Relaxed structures: I-42d MgGeP2(110) on Cmce KO(110)

3 cells of MgGeP2(110) on 4 of KO(110), with [1-10] along [1-1-2]; the film is strained by −0.3% and −4.1% in the plane and +2.1% along its normal. The learned potential PET-MAD placed the film on the substrate, for up to three pairs of terminations. DFT then relaxed up to 6 Å on each side of the interface, with the rest of the substrate held and the rest of the film rigid, and the same atoms of each slab alone.

The interface (27 Ge, 64 K, 27 Mg, 64 O and 54 P atoms), relaxed in r2SCAN+rVV10:
236
Lattice="4.8002 6.4235 0 -14.4006 6.4235 0 0 0 50.4" pbc="T T F"
K -10.699 5.008 6.641
K -5.898 5.008 6.641
K -1.098 5.008 6.641
K 3.702 5.008 6.641
O -13.092 5.947 6.799
O -8.292 5.947 6.799
O -3.492 5.947 6.799
O 1.308 5.947 6.799
K -0.088 1.607 7.486
K -9.688 8.031 7.486
K -4.888 8.031 7.486
K -0.088 8.031 7.486
O -12.178 6.856 7.583
O -7.378 6.856 7.583
O -2.578 6.856 7.583
O 2.223 6.856 7.583
O -5.748 3.647 8.99
O -0.948 3.647 8.99
O -10.549 10.071 8.99
O -5.749 10.071 8.99
K -8.173 4.822 9.107
K -3.373 4.822 9.107
K 1.427 4.822 9.107
K -8.173 11.245 9.107
K -2.456 1.616 9.924
O -4.888 2.761 9.862
O -0.088 2.761 9.862
K -12.056 8.04 9.924
K -7.256 8.04 9.924
K -2.456 8.04 9.924
O -9.689 9.185 9.862
O -4.888 9.185 9.862
K -10.489 4.818 11.443
K -5.689 4.818 11.443
K -0.889 4.818 11.443
K -10.489 11.241 11.443
O -12.88 5.98 11.452
O -8.079 5.98 11.452
O -3.279 5.98 11.452
O 1.521 5.98 11.452
K 0.014 1.606 12.314
O -11.996 6.867 12.304
O -7.196 6.867 12.304
O -2.396 6.867 12.304
O 2.404 6.867 12.304
K -9.586 8.029 12.314
K -4.786 8.029 12.314
K 0.014 8.029 12.314
K -8.002 4.818 13.841
K -3.202 4.818 13.841
K 1.599 4.818 13.841
K -8.002 11.241 13.841
O -5.592 3.655 13.851
O -0.792 3.655 13.851
O -10.392 10.079 13.851
O -5.592 10.079 13.851
K -2.298 1.606 14.712
O -4.708 2.768 14.703
O 0.092 2.768 14.703
K -11.899 8.029 14.712
K -7.099 8.029 14.712
K -2.298 8.029 14.712
O -9.509 9.192 14.703
O -4.708 9.192 14.703
K -10.314 4.818 16.24
K -5.514 4.818 16.24
K -0.714 4.818 16.24
O -12.705 5.98 16.249
O -7.904 5.98 16.249
O -3.104 5.98 16.249
O 1.696 5.98 16.249
K -10.314 11.241 16.24
K 0.189 1.606 17.111
O -11.821 6.867 17.101
O -7.021 6.867 17.101
O -2.221 6.867 17.101
O 2.579 6.867 17.101
K -9.411 8.029 17.111
K -4.611 8.029 17.111
K 0.189 8.029 17.111
O -5.417 3.655 18.648
O -0.617 3.655 18.648
K -7.827 4.818 18.638
K -3.027 4.818 18.638
K 1.774 4.818 18.638
O -10.217 10.079 18.648
O -5.417 10.079 18.648
K -7.827 11.241 18.638
O -4.511 2.768 19.44
K -2.11 1.58 19.525
O 0.248 2.758 19.498
K -11.737 8.04 19.522
K -2.113 8.029 19.501
K -6.917 8.059 19.487
O -9.356 9.202 19.52
O -4.518 9.201 19.462
K -10.099 4.868 21.003
K -5.309 4.906 20.957
O -7.743 6.079 21.038
K -0.599 4.754 21.097
O 1.905 5.855 21.115
O -12.517 6.005 21.133
O -2.911 5.967 21.074
K -10.117 11.21 21.133
K 0.332 7.927 21.674
K -4.353 8.031 21.796
O 2.75 6.79 21.934
O -11.653 6.929 21.945
O -2.014 6.861 21.881
O -6.855 6.965 21.865
K 0.321 1.585 21.976
K -9.185 8.085 21.97
O -5.215 3.746 23.213
O -5.062 10.115 23.284
O -0.468 3.687 23.444
K -7.576 4.926 23.442
K -7.471 11.32 23.581
O -4.184 2.858 23.709
K 1.8 4.987 23.686
K -2.936 5.063 23.695
O -9.918 10.211 23.717
O -4.136 9.228 24.024
K -2.038 1.733 24.179
K -11.542 8.227 24.151
K -6.548 8.229 24.152
K -1.714 8.305 24.336
O 0.292 2.897 24.469
O -9.039 9.273 24.521
P -0.664 5.937 26.277
P -13.825 6.24 26.3
Mg -9.32 10.075 26.317
Mg -0.005 3.439 26.353
P -7.385 6.242 26.51
P -3.365 2.804 26.839
P -5.168 9.243 26.784
P -11.709 9.267 26.979
Mg -7.754 3.895 27.241
Ge -5.439 6.997 27.245
Ge 1.001 7.025 27.204
Ge -11.989 6.978 27.262
P -10.552 5.947 28.682
P -4.047 5.955 28.7
Mg -1.636 6.662 28.652
Mg -0.168 0.41 28.785
Ge -4.197 3.616 28.811
P 2.289 5.993 28.791
Mg -8.239 6.969 28.837
P -8.22 9.479 28.841
Ge -5.99 10.028 28.824
P -0.09 2.946 28.973
Ge 2.067 3.684 29.032
P -1.571 9.235 28.991
P -3.271 2.95 30.825
P -4.891 9.347 30.778
Ge -7.473 3.585 30.91
Ge -1.091 3.615 30.942
Mg -11.423 6.804 30.935
Mg -5.004 6.826 30.92
P -11.227 9.306 30.868
Ge -9.068 10.056 30.922
P -7.366 5.928 31.017
P -0.97 5.929 31.035
Mg 1.353 6.881 30.975
P -8.967 12.363 31.047
P -0.157 2.726 32.874
P -8.158 9.149 32.874
P -1.757 9.149 32.874
Ge -0.262 0.414 33.002
Mg -4.23 3.617 33.012
Mg 2.17 3.617 33.012
Ge -8.262 6.838 33.002
Ge -1.862 6.838 33.002
Mg -5.83 10.041 33.012
P -10.435 6.123 33.139
P -4.035 6.123 33.139
P 2.366 6.123 33.139
P -13.635 6.124 34.948
P -7.235 6.124 34.948
P -0.834 6.124 34.948
Mg -7.431 3.618 35.078
Mg -1.031 3.618 35.078
Ge -11.463 6.837 35.086
Ge -5.062 6.837 35.086
Ge 1.338 6.837 35.086
Mg -9.031 10.042 35.078
P -3.357 2.725 35.215
P -11.358 9.148 35.215
P -4.957 9.148 35.215
P -10.558 5.938 37.024
P -4.157 5.938 37.024
P 2.243 5.938 37.024
Mg -0.23 0.406 37.162
Ge -4.262 3.626 37.153
Ge 2.138 3.626 37.153
Mg -8.23 6.829 37.162
Mg -1.83 6.829 37.162
Ge -5.862 10.049 37.153
P -6.435 2.911 37.29
P -0.034 2.911 37.29
P -8.035 9.335 37.29
P -3.247 2.93 39.126
P -11.248 9.354 39.126
P -4.847 9.354 39.126
Ge -7.468 3.643 39.221
Ge -1.067 3.643 39.221
Mg -11.433 6.829 39.216
Mg -5.033 6.829 39.216
Mg 1.368 6.829 39.216
Ge -9.068 10.066 39.221
P -7.369 5.953 39.378
P -0.969 5.953 39.378
P -8.969 12.376 39.378
P -0.134 2.724 41.128
P -8.134 9.147 41.128
P -1.734 9.147 41.128
Ge -0.289 0.415 41.337
Ge -8.29 6.838 41.337
Ge -1.89 6.838 41.337
Mg -4.206 3.595 41.422
Mg 2.194 3.595 41.422
Mg -5.806 10.018 41.422
P -10.469 6.108 41.463
P -4.069 6.108 41.463
P 2.332 6.108 41.463
Ge -11.715 7.263 42.989
Ge -5.315 7.263 42.989
Ge 1.085 7.263 42.989
Mg -7.641 3.777 43.118
Mg -1.241 3.777 43.118
Mg -9.241 10.2 43.118
P -13.762 6.318 43.405
P -7.362 6.318 43.405
P -0.962 6.318 43.405
P -3.472 2.866 43.783
P -11.472 9.29 43.783
P -5.072 9.29 43.783

The strained slab of I-42d MgGeP2(110) alone (27 Ge, 27 Mg and 54 P atoms), relaxed in r2SCAN+rVV10:
108
Lattice="4.8002 6.4235 0 -14.4006 6.4235 0 0 0 30.72" pbc="T T F"
P -13.788 6.225 6.649
P -7.386 6.225 6.649
P -0.986 6.225 6.649
P -3.575 2.808 7.039
P -11.575 9.23 7.041
P -5.174 9.231 7.039
Mg -7.636 3.805 7.304
Mg -1.236 3.805 7.304
Mg -9.237 10.228 7.305
Ge -11.901 6.976 7.447
Ge -5.5 6.978 7.447
Ge 0.9 6.979 7.447
Mg -0.161 0.403 9.047
P -10.519 5.971 8.969
P -4.119 5.971 8.968
P 2.28 5.972 8.969
Mg -8.161 6.827 9.047
Mg -1.761 6.827 9.047
Ge -4.268 3.643 9.092
Ge 2.132 3.644 9.093
Ge -5.868 10.067 9.092
P -6.439 2.91 9.306
P -0.039 2.91 9.305
P -8.04 9.333 9.306
P -3.25 2.937 11.068
P -11.251 9.36 11.068
P -4.851 9.361 11.067
Ge -7.469 3.635 11.239
Ge -1.069 3.635 11.239
Mg -11.401 6.844 11.21
Mg -5 6.844 11.21
Mg 1.4 6.845 11.21
Ge -9.07 10.058 11.24
P -7.353 5.95 11.323
P -0.953 5.95 11.322
P -8.953 12.373 11.322
P -0.143 2.732 13.158
P -8.144 9.156 13.158
P -1.743 9.156 13.158
Ge -0.248 0.42 13.287
Mg -4.216 3.623 13.296
Mg 2.184 3.623 13.296
Ge -8.248 6.844 13.287
Ge -1.848 6.844 13.287
Mg -5.816 10.047 13.296
P -10.421 6.129 13.423
P -4.021 6.129 13.423
P 2.38 6.129 13.423
P -13.621 6.13 15.232
P -7.221 6.13 15.232
P -0.82 6.13 15.232
Mg -7.417 3.625 15.362
Mg -1.017 3.625 15.362
Ge -11.449 6.843 15.37
Ge -5.048 6.843 15.37
Ge 1.352 6.843 15.37
Mg -9.017 10.048 15.362
P -3.343 2.731 15.499
P -11.344 9.155 15.499
P -4.943 9.155 15.499
P -10.544 5.944 17.308
P -4.143 5.944 17.308
P 2.257 5.944 17.308
Mg -0.216 0.412 17.446
Ge -4.248 3.632 17.437
Ge 2.152 3.632 17.437
Mg -8.216 6.835 17.446
Mg -1.816 6.835 17.446
Ge -5.848 10.056 17.437
P -6.421 2.918 17.574
P -0.02 2.918 17.574
P -8.021 9.341 17.574
P -3.233 2.936 19.41
P -11.234 9.36 19.41
P -4.833 9.36 19.41
Ge -7.454 3.649 19.505
Ge -1.053 3.649 19.505
Mg -11.419 6.836 19.5
Mg -5.019 6.836 19.5
Mg 1.382 6.836 19.5
Ge -9.054 10.073 19.505
P -7.355 5.959 19.662
P -0.955 5.959 19.662
P -8.956 12.383 19.662
P -0.12 2.73 21.412
P -8.12 9.153 21.412
P -1.72 9.153 21.412
Ge -0.276 0.421 21.621
Ge -8.276 6.845 21.621
Ge -1.876 6.845 21.621
Mg -4.192 3.601 21.706
Mg 2.208 3.601 21.706
P -10.455 6.114 21.747
P -4.055 6.114 21.747
P 2.345 6.114 21.747
Mg -5.792 10.024 21.706
Ge -11.701 7.269 23.273
Ge -5.301 7.269 23.273
Ge 1.099 7.269 23.273
Mg -7.627 3.783 23.402
Mg -1.227 3.783 23.402
Mg -9.227 10.207 23.402
P -13.748 6.324 23.689
P -7.348 6.324 23.689
P -0.948 6.324 23.689
P -3.458 2.872 24.067
P -11.458 9.296 24.067
P -5.058 9.296 24.067
